Relaxed structures from a DFT study of O on N's site next to a vacancy of N in Si3N4 (P63/m)

They can include metastable forms and reference structures, such as a clean host or a free molecule. Learned potentials proposed many of the starting structures, and made any amorphous part.

A periodic cell (N94OSi72, charge +2), relaxed in HSE06:
167
Lattice="0 -13.1593 0 11.3963 -6.5797 0 -3.7988 6.5797 11.6104" pbc="T T T"
N 8.62 -15.32 0.732
Si 5.385 -14.678 0.715
Si 10.029 -14.317 0.724
N 5.193 -12.956 0.707
N 1.376 -11.177 0.717
N 8.981 -11.19 0.731
Si -0.22 -10.503 0.716
Si 7.378 -10.489 0.714
N 7.598 -8.782 0.724
N 4.833 -8.743 0.72
Si 9.181 -8.112 0.712
Si 6.234 -7.721 0.72
N 8.986 -6.396 0.719
N 5.161 -4.607 0.735
Si 3.582 -3.901 0.734
N 1.017 -2.187 0.735
N 3.785 -2.184 0.746
Si 2.413 -1.139 0.728
N 0 -8.787 0.764
Si 1.585 -8.101 0.773
N 1.401 -6.366 0.842
Si 2.241 -11.611 2.135
N 10.369 -17.64 2.163
Si 7.804 -15.831 2.172
N 6.225 -15.125 2.169
N 2.336 -13.332 2.193
N 10.06 -13.346 2.192
Si 5.197 -12.022 2.163
Si 9.75 -11.659 2.178
N 3.825 -10.966 2.176
N 6.589 -10.996 2.169
Si 4.076 -9.257 2.167
N 2.444 -8.614 2.198
N 10.017 -8.575 2.18
N 6.202 -6.778 2.177
Si 8.933 -5.463 2.171
Si 6.003 -5.055 2.179
O -0.019 -4.367 2.191
N 2.766 -4.391 2.204
N 7.594 -4.385 2.179
Si 0.212 -2.603 2.18
Si 1.436 -5.466 2.347
N 8.624 -15.336 3.625
Si 5.399 -14.673 3.622
Si 10.017 -14.313 3.637
N 5.211 -12.955 3.619
N 8.977 -11.19 3.624
N 1.438 -10.916 3.629
Si -0.363 -10.541 3.634
Si 7.378 -10.485 3.624
Si 1.618 -8.997 3.633
N -0.053 -8.842 3.63
N 4.851 -8.76 3.63
N 7.602 -8.78 3.626
Si 9.181 -8.109 3.642
Si 6.239 -7.721 3.63
N 8.983 -6.392 3.635
N 5.174 -4.599 3.629
Si 3.609 -3.877 3.633
N 1.02 -2.186 3.626
N 3.798 -2.167 3.624
Si 2.419 -1.14 3.629
Si 1.38 -5.389 4.968
N -0.014 -4.375 5.027
Si 5.199 -12.021 5.075
Si 2.242 -11.613 5.125
N 3.825 -10.967 5.075
N 6.588 -10.993 5.074
Si 4.075 -9.258 5.094
N 2.443 -8.62 5.066
N -1.369 -6.785 5.072
N 6.202 -6.778 5.082
Si 8.934 -5.465 5.107
Si -1.595 -5.064 5.085
Si 6.002 -5.055 5.084
N 2.79 -4.403 5.056
N 7.593 -4.386 5.084
Si 0.2 -2.659 5.089
Si 7.805 -2.673 5.082
N -1.376 -1.962 5.092
N 6.226 -1.966 5.074
N 2.337 -0.173 5.061
N -1.028 2.099 5.104
N 1.413 -6.375 6.427
N 8.62 -15.335 6.527
N 5.198 -12.957 6.526
N 1.374 -11.18 6.542
N 8.968 -11.201 6.525
Si 7.384 -10.492 6.533
N -0.001 -8.789 6.504
N 7.599 -8.781 6.534
N 4.831 -8.74 6.54
Si 1.586 -8.1 6.493
Si -1.373 -7.74 6.534
Si 6.236 -7.723 6.539
N 5.169 -4.605 6.532
Si 3.586 -3.904 6.526
N 1.013 -2.171 6.529
N 3.785 -2.184 6.507
Si 5.384 -1.52 6.526
Si 2.406 -1.14 6.53
Si -0.221 -10.503 6.552
Si 9.184 -8.107 6.557
N 8.978 -6.389 6.565
Si 1.378 -5.435 7.925
N 0.001 -4.392 7.945
Si 5.171 -12.006 7.981
N 3.795 -10.958 7.981
N 6.576 -10.991 7.979
Si 4.004 -9.241 7.983
N 2.42 -8.531 7.955
N -1.4 -6.79 7.979
N 6.198 -6.78 7.989
Si -1.589 -5.065 7.977
Si 6.005 -5.058 7.985
N 2.778 -4.415 7.965
N 7.594 -4.384 8.002
Si 0.209 -2.675 7.987
Si 7.806 -2.671 7.982
N -1.375 -1.97 8.006
N 6.221 -1.971 7.975
N 2.385 -0.198 7.98
Si -2.432 1.145 8.019
Si 2.208 1.525 8
N -1.024 2.16 7.998
Si 7.382 -10.491 9.429
N -0.005 -8.778 9.436
N 7.595 -8.777 9.45
N 4.812 -8.745 9.435
Si 1.585 -8.097 9.415
Si -1.38 -7.736 9.434
Si 6.219 -7.734 9.435
N 1.395 -6.373 9.395
N -2.426 -4.61 9.424
N 5.171 -4.613 9.438
Si 3.582 -3.913 9.423
N 1.015 -2.173 9.436
N 3.793 -2.198 9.424
Si 5.384 -1.522 9.425
Si 2.418 -1.152 9.432
N 5.196 0.201 9.429
N 1.368 1.973 9.444
Si -0.218 2.667 9.449
N -2.782 4.401 9.437
Si -2.212 -1.517 9.462
N -2.401 0.206 9.484
Si 5.166 -12.013 10.88
N 3.797 -10.96 10.896
N 6.576 -10.998 10.883
Si 4.007 -9.244 10.884
N 2.42 -8.545 10.874
N -1.421 -6.782 10.888
N 6.203 -6.787 10.893
Si 1.372 -5.429 10.856
Si -1.591 -5.056 10.869
Si 6.01 -5.068 10.879
N -0.004 -4.38 10.877
N 2.783 -4.42 10.877
N 7.598 -4.392 10.95
Si 0.207 -2.663 10.887
Si 7.804 -2.678 10.88
N 6.223 -1.977 10.88
N -1.376 -1.946 10.924
N 2.396 -0.199 10.882
Si -2.418 1.146 10.948
Si 2.205 1.525 10.892
N -1.025 2.17 10.908

A periodic cell (N94OSi72), relaxed in HSE06:
167
Lattice="0 -13.1593 0 11.3963 -6.5797 0 -3.7988 6.5797 11.6104" pbc="T T T"
Si 10.951 -16.325 0.725
N 8.288 -15.172 0.727
Si 5.354 -14.708 0.728
Si 9.78 -14.324 0.727
N 5.235 -12.975 0.731
O 1.569 -11.324 0.724
N 8.967 -11.169 0.729
Si 7.392 -10.462 0.73
N 4.848 -8.777 0.724
N 7.614 -8.748 0.728
Si 1.579 -8.301 0.719
Si 9.206 -8.066 0.727
Si 6.227 -7.725 0.725
N 1.333 -6.515 0.719
N 9.06 -6.334 0.725
N 5.168 -4.622 0.722
Si 3.574 -3.942 0.72
N 1.01 -2.203 0.724
N 3.767 -2.226 0.722
Si 2.403 -1.185 0.723
N 10.381 -17.373 2.104
Si 9.037 -5.341 2.143
Si 7.708 -15.815 2.197
N 6.115 -15.176 2.216
N 2.389 -13.396 2.178
N 9.917 -13.357 2.17
Si 5.215 -12.026 2.187
Si 2.266 -11.682 2.178
Si 9.788 -11.635 2.178
N 3.837 -10.987 2.187
N 6.594 -10.975 2.187
Si 4.052 -9.273 2.184
N 2.473 -8.578 2.192
N 10.032 -8.548 2.172
N 6.189 -6.784 2.178
Si 1.356 -5.492 2.151
Si 6.009 -5.063 2.174
N 2.765 -4.463 2.161
N -0.004 -4.419 2.168
N 7.596 -4.376 2.172
Si 0.205 -2.702 2.174
N 0.009 -8.74 3.53
N 8.574 -15.309 3.622
Si 9.989 -14.306 3.608
N 5.212 -12.962 3.648
N 1.381 -11.196 3.588
N 8.971 -11.172 3.638
Si -0.194 -10.46 3.575
Si 7.393 -10.461 3.642
N 4.841 -8.762 3.639
N 7.616 -8.745 3.636
Si 1.614 -8.097 3.614
Si 9.208 -8.063 3.614
Si 6.227 -7.723 3.633
N 1.406 -6.385 3.631
N 9.076 -6.325 3.587
N 5.163 -4.622 3.626
Si 3.568 -3.939 3.618
N 1.001 -2.193 3.625
N 3.757 -2.219 3.649
Si 2.394 -1.175 3.634
Si 5.336 -14.693 3.661
N -1.002 2.206 5.044
Si 5.185 -11.999 5.094
Si 2.205 -11.639 5.064
N 3.797 -10.967 5.08
N 6.581 -10.966 5.094
Si 4.015 -9.253 5.082
N 2.426 -8.553 5.073
N -1.417 -6.786 5.07
N 6.197 -6.778 5.086
Si 1.372 -5.43 5.077
Si 8.996 -5.4 5.054
Si -1.597 -5.061 5.084
Si 6.007 -5.055 5.079
N -0.007 -4.391 5.083
N 2.775 -4.419 5.081
N 7.598 -4.38 5.071
Si 0.201 -2.677 5.079
Si 7.792 -2.663 5.08
N -1.372 -1.953 5.073
N 6.2 -1.976 5.099
N 2.377 -0.206 5.072
N 8.605 -15.33 6.53
N 1.373 -11.186 6.517
N 8.968 -11.19 6.543
Si -0.211 -10.481 6.512
N -0.007 -8.766 6.499
N 4.812 -8.743 6.535
Si 1.584 -8.097 6.517
Si 9.192 -8.083 6.523
Si -1.39 -7.731 6.523
Si 6.217 -7.725 6.54
N 1.404 -6.374 6.531
N 9.013 -6.36 6.505
N 5.168 -4.611 6.531
Si 3.584 -3.904 6.528
N 1.016 -2.176 6.525
N 3.793 -2.187 6.536
Si 2.414 -1.15 6.528
N 5.22 -12.938 6.555
Si 7.391 -10.473 6.551
N 7.602 -8.759 6.555
Si 5.382 -1.508 6.551
Si 5.199 -11.978 8.007
N 3.802 -10.958 7.986
N 6.596 -10.947 8.016
Si 3.996 -9.241 7.983
N 2.401 -8.561 7.968
N -1.424 -6.788 7.982
N 6.187 -6.785 7.996
Si 1.381 -5.426 7.983
Si -1.596 -5.063 7.995
Si 6.001 -5.06 7.985
N -0.004 -4.39 7.987
N 2.779 -4.397 7.985
N 7.591 -4.389 7.975
Si 0.215 -2.677 7.978
Si 7.797 -2.675 7.98
N -1.371 -1.968 7.973
N 6.223 -1.953 7.995
N 2.394 -0.197 7.976
Si -2.424 1.154 7.967
Si 2.209 1.527 7.974
N -1.021 2.165 7.961
N -0.042 -8.799 9.403
N 4.776 -8.727 9.442
Si 1.537 -8.115 9.405
Si -1.405 -7.755 9.422
N 1.41 -6.386 9.427
N 5.172 -4.593 9.431
Si 3.594 -3.883 9.431
N 1.043 -2.184 9.419
N 3.816 -2.165 9.436
Si -2.183 -1.514 9.434
Si 2.427 -1.143 9.428
N -2.389 0.198 9.414
N 1.365 1.959 9.427
Si -0.23 2.641 9.429
N -2.798 4.386 9.434
Si 7.405 -10.458 9.486
N 7.609 -8.739 9.529
Si 6.192 -7.725 9.457
N -2.419 -4.618 9.471
Si 5.408 -1.483 9.453
N 5.278 0.256 9.474
N 2.316 -8.598 10.85
Si 5.238 -11.92 10.918
N 3.797 -10.956 10.886
Si 3.909 -9.235 10.866
N -1.41 -6.817 10.879
N 6.12 -6.778 10.895
Si 1.416 -5.447 10.886
Si -1.533 -5.103 10.881
Si 5.99 -5.055 10.889
N 0.038 -4.408 10.878
N 2.794 -4.396 10.886
N 7.594 -4.419 10.891
Si 0.253 -2.693 10.875
Si 7.802 -2.702 10.886
N -1.325 -1.997 10.858
N 6.233 -1.968 10.893
N 2.389 -0.203 10.882
Si -2.442 1.088 10.897
Si 2.21 1.518 10.881
N -1.033 2.118 10.887
N 6.582 -10.792 10.956

A periodic cell (N94OSi72, charge -1, net moment 1 μB), relaxed in HSE06:
167
Lattice="0 -13.1593 0 11.3963 -6.5797 0 -3.7988 6.5797 11.6104" pbc="T T T"
N 8.969 -11.185 0.576
N 8.62 -15.323 0.719
Si 5.379 -14.68 0.727
Si 10.034 -14.306 0.714
N 5.189 -12.964 0.727
Si -0.202 -10.485 0.725
N 0.014 -8.777 0.71
N 4.821 -8.756 0.725
Si 1.599 -8.095 0.727
Si 9.172 -8.099 0.728
Si 6.22 -7.737 0.726
N 1.395 -6.373 0.722
N 9 -6.369 0.728
N 5.161 -4.613 0.723
Si 3.57 -3.917 0.732
N 1.003 -2.181 0.735
N 3.789 -2.204 0.735
Si 2.41 -1.163 0.742
N 1.38 -11.193 0.752
Si 7.395 -10.512 0.754
N 7.589 -8.779 0.752
N 10.024 -13.359 2.149
Si 9.666 -11.615 2.1
N 10.384 -17.548 2.176
Si 7.812 -15.812 2.177
N 6.216 -15.134 2.177
N 2.379 -13.368 2.188
Si 5.232 -12.002 2.189
Si 2.231 -11.639 2.194
N 6.682 -11.086 2.212
N 3.826 -10.969 2.184
Si 4.029 -9.256 2.182
N 2.442 -8.54 2.181
N 10.002 -8.53 2.185
N 6.187 -6.774 2.169
Si 1.311 -5.42 2.175
Si 8.983 -5.403 2.172
Si 6.004 -5.05 2.171
N -0.075 -4.384 2.173
N 2.741 -4.412 2.174
N 7.596 -4.372 2.174
Si 0.181 -2.684 2.183
N 8.619 -15.313 3.628
Si 5.375 -14.684 3.629
Si 10.019 -14.27 3.627
N 5.184 -12.972 3.629
Si 7.931 -11.315 3.627
N 1.386 -11.178 3.638
Si -0.203 -10.47 3.631
N 0.001 -8.759 3.628
N 4.852 -8.748 3.626
O 7.637 -8.569 3.623
Si 1.591 -8.088 3.627
Si 9.192 -8.045 3.627
Si 6.231 -7.713 3.621
N 1.379 -6.367 3.627
N 9.045 -6.328 3.627
N 5.153 -4.612 3.617
Si 3.555 -3.919 3.625
N 1 -2.18 3.63
N 3.783 -2.206 3.631
Si 2.406 -1.161 3.635
N 6.682 -11.09 5.043
Si 5.23 -12.003 5.069
Si 2.23 -11.638 5.084
N 3.825 -10.968 5.079
Si 4.029 -9.256 5.069
N 2.441 -8.54 5.073
N -1.373 -6.779 5.105
N 6.189 -6.775 5.073
Si 1.312 -5.42 5.08
Si 8.983 -5.404 5.082
Si 6.004 -5.051 5.062
N -0.074 -4.384 5.084
N 2.74 -4.41 5.077
N 7.596 -4.372 5.072
Si 0.182 -2.683 5.076
Si 7.811 -2.653 5.078
N -1.393 -1.952 5.068
N 6.216 -1.973 5.082
N 2.378 -0.207 5.082
N -1.011 2.19 5.085
Si 9.667 -11.614 5.155
N 8.62 -15.324 6.536
N 5.184 -12.962 6.533
N 1.382 -11.191 6.532
Si -0.201 -10.484 6.535
Si 7.395 -10.515 6.499
N 0.013 -8.776 6.544
N 4.821 -8.757 6.526
N 7.59 -8.783 6.494
Si 1.599 -8.094 6.527
Si 9.173 -8.102 6.525
Si -1.363 -7.726 6.54
Si 6.223 -7.741 6.515
N 1.397 -6.372 6.533
N 9.002 -6.372 6.524
N 5.158 -4.614 6.504
Si 3.568 -3.915 6.521
N 1.004 -2.179 6.525
N 3.787 -2.201 6.53
Si 5.378 -1.52 6.531
Si 2.409 -1.159 6.529
N 8.97 -11.186 6.679
Si 6.004 -5.066 7.944
Si 5.177 -12.008 7.976
N 3.794 -10.97 7.985
N 6.564 -10.979 7.978
Si 4.013 -9.258 7.977
N 2.432 -8.544 7.981
N -1.386 -6.797 8.01
N 6.198 -6.791 7.962
Si 1.38 -5.431 7.989
N 0.008 -4.389 8.015
N 2.777 -4.41 7.98
N 7.596 -4.388 7.963
Si 0.207 -2.677 7.982
Si 7.808 -2.671 7.981
N -1.373 -1.964 7.975
N 6.221 -1.971 7.982
N 2.383 -0.212 7.982
Si -2.421 1.151 7.977
Si 2.209 1.513 7.983
N -1.016 2.169 7.982
Si -1.577 -5.074 8.055
Si 7.386 -10.499 9.426
N 0.004 -8.783 9.446
N 4.818 -8.755 9.428
N 7.604 -8.785 9.414
Si 1.593 -8.102 9.435
Si 6.227 -7.745 9.413
N 1.411 -6.381 9.439
N 5.168 -4.62 9.378
Si 3.584 -3.915 9.436
N 1.015 -2.173 9.433
N 3.798 -2.197 9.438
Si -2.206 -1.524 9.429
Si 5.387 -1.519 9.434
Si 2.418 -1.158 9.435
N -2.39 0.2 9.426
N 5.202 0.204 9.434
N 1.372 1.961 9.433
Si -0.21 2.665 9.436
N -2.783 4.403 9.438
Si -1.376 -7.744 9.45
N -2.428 -4.624 9.487
Si 6.019 -5.073 10.811
Si 5.177 -12.005 10.884
N 3.797 -10.965 10.885
N 6.579 -10.987 10.888
Si 4.012 -9.249 10.884
N 2.423 -8.555 10.887
N -1.411 -6.797 10.903
N 6.212 -6.796 10.854
Si 1.381 -5.429 10.894
Si -1.589 -5.072 10.92
N -0.003 -4.393 10.898
N 2.766 -4.395 10.885
N 7.605 -4.389 10.852
Si 0.214 -2.681 10.886
Si 7.802 -2.676 10.888
N -1.365 -1.963 10.883
N 6.222 -1.961 10.888
N 2.393 -0.206 10.885
Si -2.422 1.147 10.878
Si 2.207 1.518 10.886
N -1.019 2.163 10.883

A periodic cell (N94OSi72, charge +2), relaxed in DD-r2SCAN (24.8% exact exchange):
167
Lattice="0 -13.1054 0 11.3496 -6.5527 0 -3.7832 6.5527 11.5686" pbc="T T T"
N 8.586 -15.258 0.729
Si 5.366 -14.615 0.711
Si 9.989 -14.26 0.721
N 5.176 -12.9 0.704
N 1.377 -11.131 0.714
N 8.951 -11.143 0.728
Si -0.213 -10.46 0.712
Si 7.354 -10.446 0.711
N 4.814 -8.708 0.716
N 7.57 -8.745 0.72
Si 9.146 -8.075 0.709
Si 6.21 -7.691 0.717
N 8.954 -6.366 0.716
N 5.145 -4.589 0.732
Si 3.574 -3.885 0.731
N 1.014 -2.18 0.732
N 3.773 -2.174 0.742
Si 2.405 -1.136 0.725
N 0.003 -8.75 0.76
Si 1.581 -8.064 0.769
N 1.397 -6.336 0.838
Si 2.237 -11.565 2.127
N 10.333 -17.564 2.155
Si 7.773 -15.765 2.164
N 6.2 -15.061 2.16
N 2.329 -13.278 2.185
N 10.021 -13.293 2.183
Si 5.181 -11.969 2.154
Si 9.715 -11.613 2.169
N 3.813 -10.921 2.167
N 6.568 -10.949 2.161
Si 4.06 -9.218 2.158
N 2.435 -8.578 2.189
N 9.978 -8.539 2.171
N 6.179 -6.752 2.169
Si 8.903 -5.438 2.162
Si 5.983 -5.036 2.17
N 2.759 -4.369 2.196
N 7.566 -4.366 2.17
O -0.015 -4.349 2.182
Si 0.212 -2.593 2.171
Si 1.434 -5.439 2.336
N 8.589 -15.272 3.611
Si 5.379 -14.609 3.608
Si 9.977 -14.255 3.623
N 5.193 -12.899 3.605
N 8.947 -11.143 3.609
N 1.439 -10.871 3.616
Si -0.352 -10.498 3.62
Si 7.355 -10.441 3.61
Si 1.613 -8.954 3.619
N -0.05 -8.804 3.616
N 4.832 -8.725 3.616
N 7.574 -8.743 3.612
Si 9.146 -8.073 3.628
Si 6.215 -7.691 3.616
N 8.95 -6.363 3.621
N 5.159 -4.581 3.615
Si 3.6 -3.86 3.62
N 1.017 -2.179 3.612
N 3.785 -2.157 3.611
Si 2.41 -1.136 3.615
Si 1.381 -5.365 4.949
N 2.434 -8.584 5.047
N -0.01 -4.357 5.007
N 2.784 -4.383 5.037
N 2.331 -0.173 5.042
Si 5.183 -11.968 5.056
Si 2.237 -11.567 5.105
N 3.813 -10.922 5.057
N 6.567 -10.946 5.055
Si 4.059 -9.219 5.075
N -1.362 -6.759 5.053
N 6.18 -6.752 5.063
Si 8.903 -5.439 5.087
Si -1.584 -5.045 5.066
Si 5.982 -5.037 5.065
N 7.566 -4.367 5.065
Si 7.774 -2.66 5.063
Si 0.2 -2.648 5.069
N -1.369 -1.953 5.073
N 6.201 -1.957 5.055
N -1.018 2.093 5.084
N 1.41 -6.346 6.403
N 8.586 -15.273 6.503
N 5.18 -12.9 6.502
N 8.937 -11.154 6.5
N 1.375 -11.134 6.517
Si -0.214 -10.46 6.528
Si 7.361 -10.448 6.508
N 0.002 -8.752 6.48
N 4.812 -8.705 6.516
N 7.571 -8.744 6.51
Si 1.582 -8.064 6.469
Si 9.149 -8.07 6.532
Si -1.366 -7.709 6.509
Si 6.212 -7.693 6.515
N 8.946 -6.36 6.541
N 5.153 -4.586 6.507
Si 3.577 -3.887 6.502
N 1.01 -2.163 6.504
N 3.773 -2.174 6.483
Si 5.365 -1.511 6.502
Si 2.397 -1.137 6.506
N 6.554 -10.943 7.949
N 2.411 -8.495 7.926
N -1.392 -6.764 7.95
Si 1.378 -5.41 7.897
Si -1.578 -5.046 7.947
N 0.004 -4.373 7.916
N 2.772 -4.394 7.935
N 6.197 -1.961 7.946
Si 5.156 -11.954 7.951
N 3.783 -10.912 7.951
Si 3.989 -9.202 7.954
N 6.176 -6.754 7.959
Si 5.985 -5.039 7.955
N 7.567 -4.366 7.972
Si 0.209 -2.663 7.957
Si 7.775 -2.659 7.953
N -1.368 -1.96 7.977
N 2.378 -0.199 7.95
Si -2.417 1.144 7.989
Si 2.203 1.517 7.971
N -1.014 2.153 7.969
Si 7.358 -10.448 9.394
N -0.002 -8.741 9.402
N 4.794 -8.709 9.4
N 7.568 -8.74 9.415
Si 1.581 -8.06 9.381
Si -1.373 -7.706 9.399
Si 6.195 -7.704 9.401
N 1.393 -6.344 9.361
N -2.411 -4.591 9.389
N 5.156 -4.594 9.403
Si 3.574 -3.897 9.388
N 1.013 -2.165 9.401
N 3.781 -2.188 9.39
Si -2.2 -1.508 9.427
Si 5.364 -1.512 9.39
Si 2.41 -1.148 9.397
N -2.388 0.209 9.449
N 5.179 0.204 9.395
N 1.368 1.964 9.41
Si -0.211 2.657 9.414
N -2.769 4.382 9.402
Si 5.151 -11.961 10.84
N 6.554 -10.95 10.843
Si 3.991 -9.206 10.844
N 2.411 -8.509 10.834
N -1.412 -6.756 10.848
Si 1.372 -5.404 10.817
Si -1.58 -5.037 10.829
Si 5.99 -5.049 10.839
N 0 -4.361 10.837
N 2.777 -4.399 10.837
Si 0.207 -2.651 10.846
Si 7.773 -2.665 10.84
N 6.199 -1.967 10.84
N 2.39 -0.2 10.842
N 3.785 -10.915 10.856
N 6.18 -6.761 10.854
N 7.57 -4.374 10.91
N -1.369 -1.936 10.884
Si -2.403 1.145 10.908
Si 2.201 1.517 10.852
N -1.015 2.163 10.869

A periodic cell (N94OSi72), relaxed in DD-r2SCAN (24.8% exact exchange):
167
Lattice="0 -13.1054 0 11.3496 -6.5527 0 -3.7832 6.5527 11.5686" pbc="T T T"
Si 10.912 -16.26 0.723
N 8.257 -15.112 0.725
Si 5.334 -14.646 0.726
Si 9.74 -14.267 0.725
N 5.217 -12.921 0.729
O 1.573 -11.283 0.723
N 8.937 -11.127 0.727
Si 7.369 -10.421 0.728
N 4.831 -8.743 0.722
N 7.588 -8.714 0.726
Si 1.578 -8.266 0.717
Si 9.172 -8.032 0.725
Si 6.205 -7.697 0.723
N 1.332 -6.487 0.717
N 9.028 -6.307 0.723
N 5.155 -4.605 0.72
Si 3.567 -3.928 0.718
N 1.008 -2.197 0.722
N 3.755 -2.218 0.72
Si 2.396 -1.183 0.722
N 10.347 -17.303 2.098
Si 1.357 -5.469 2.145
Si 9.007 -5.318 2.136
Si 7.677 -15.75 2.19
N 6.092 -15.114 2.209
N 2.384 -13.345 2.171
N 9.882 -13.307 2.163
Si 5.2 -11.975 2.179
Si 2.262 -11.637 2.171
Si 9.754 -11.592 2.171
N 3.826 -10.944 2.179
N 6.573 -10.93 2.179
Si 4.037 -9.236 2.177
N 2.465 -8.543 2.186
N 9.993 -8.513 2.165
N 6.17 -6.759 2.171
Si 5.991 -5.046 2.167
N 0.001 -4.402 2.161
N 2.76 -4.445 2.154
N 7.57 -4.359 2.165
Si 0.206 -2.692 2.166
N 0.014 -8.705 3.525
N 8.542 -15.248 3.609
Si 5.318 -14.632 3.648
Si 9.952 -14.25 3.597
N 5.195 -12.908 3.636
N 1.383 -11.152 3.577
N 8.941 -11.129 3.626
Si -0.185 -10.418 3.564
Si 7.371 -10.421 3.629
N 4.824 -8.728 3.627
N 7.59 -8.711 3.623
Si 1.611 -8.062 3.603
Si 9.174 -8.029 3.601
Si 6.205 -7.694 3.621
N 1.405 -6.357 3.619
N 9.043 -6.299 3.575
N 5.149 -4.605 3.614
Si 3.561 -3.924 3.605
N 1 -2.187 3.612
N 3.746 -2.211 3.636
Si 2.388 -1.174 3.621
Si 2.202 -11.595 5.047
Si 8.965 -5.377 5.036
N -0.991 2.197 5.027
Si 5.17 -11.949 5.076
N 3.787 -10.923 5.062
N 6.561 -10.922 5.076
Si 4.001 -9.216 5.065
N 2.419 -8.518 5.056
N -1.407 -6.761 5.053
N 6.177 -6.754 5.068
Si 1.373 -5.407 5.06
Si -1.585 -5.043 5.067
Si 5.988 -5.038 5.061
N -0.002 -4.374 5.066
N 2.771 -4.401 5.064
N 7.572 -4.363 5.053
Si 0.203 -2.667 5.061
Si 7.762 -2.653 5.062
N 6.177 -1.968 5.081
N -1.363 -1.945 5.055
N 2.372 -0.208 5.054
N 8.573 -15.27 6.507
N 5.203 -12.884 6.532
N 1.374 -11.143 6.494
N 8.938 -11.145 6.52
Si -0.202 -10.44 6.489
Si 7.368 -10.431 6.528
N -0.002 -8.731 6.478
N 4.796 -8.71 6.513
N 7.576 -8.724 6.531
Si 1.581 -8.062 6.495
Si 9.159 -8.049 6.5
Si -1.381 -7.702 6.5
Si 6.195 -7.697 6.517
N 1.403 -6.347 6.508
N 8.981 -6.333 6.482
N 5.154 -4.594 6.508
Si 3.577 -3.89 6.505
N 1.015 -2.17 6.502
N 3.783 -2.179 6.513
Si 5.364 -1.5 6.528
Si 2.407 -1.149 6.505
N 2.394 -8.526 7.941
N 7.565 -4.372 7.947
Si 0.217 -2.666 7.949
N -1.361 -1.96 7.945
N 2.39 -0.199 7.948
Si -2.408 1.15 7.939
Si 2.206 1.517 7.946
N -1.01 2.156 7.933
Si 5.184 -11.928 7.978
N 3.791 -10.914 7.958
N 6.575 -10.902 7.987
Si 3.982 -9.204 7.955
N -1.413 -6.764 7.954
N 6.166 -6.76 7.967
Si 1.382 -5.403 7.955
Si -1.583 -5.046 7.967
Si 5.982 -5.042 7.956
N 0.001 -4.373 7.958
N 2.775 -4.379 7.957
Si 7.767 -2.665 7.951
N 6.201 -1.945 7.967
N -0.037 -8.764 9.37
N 4.76 -8.694 9.409
Si 1.535 -8.081 9.373
Si -1.396 -7.727 9.389
Si 6.171 -7.697 9.422
N 1.408 -6.359 9.394
N -2.401 -4.601 9.437
N 5.159 -4.576 9.398
Si 3.587 -3.869 9.398
N 1.041 -2.177 9.386
N 3.805 -2.158 9.402
Si -2.17 -1.507 9.399
Si 5.39 -1.476 9.419
Si 2.421 -1.142 9.395
N -2.375 0.198 9.381
N 5.261 0.255 9.44
N 1.367 1.949 9.394
Si -0.222 2.629 9.396
N -2.783 4.365 9.401
Si 7.383 -10.416 9.451
N 7.583 -8.704 9.489
N 3.787 -10.911 10.848
Si 3.894 -9.197 10.828
N 2.309 -8.562 10.812
N -1.4 -6.793 10.84
Si 1.416 -5.423 10.847
Si -1.522 -5.085 10.843
N 0.042 -4.391 10.839
N 2.79 -4.379 10.847
Si 0.254 -2.683 10.836
Si 7.773 -2.692 10.847
N -1.317 -1.989 10.819
N 2.386 -0.206 10.843
Si 2.207 1.508 10.842
N -1.022 2.109 10.849
Si 5.224 -11.87 10.879
N 6.563 -10.749 10.916
N 6.1 -6.754 10.856
Si 5.972 -5.039 10.851
N 7.568 -4.402 10.853
N 6.21 -1.961 10.854
Si -2.425 1.084 10.858
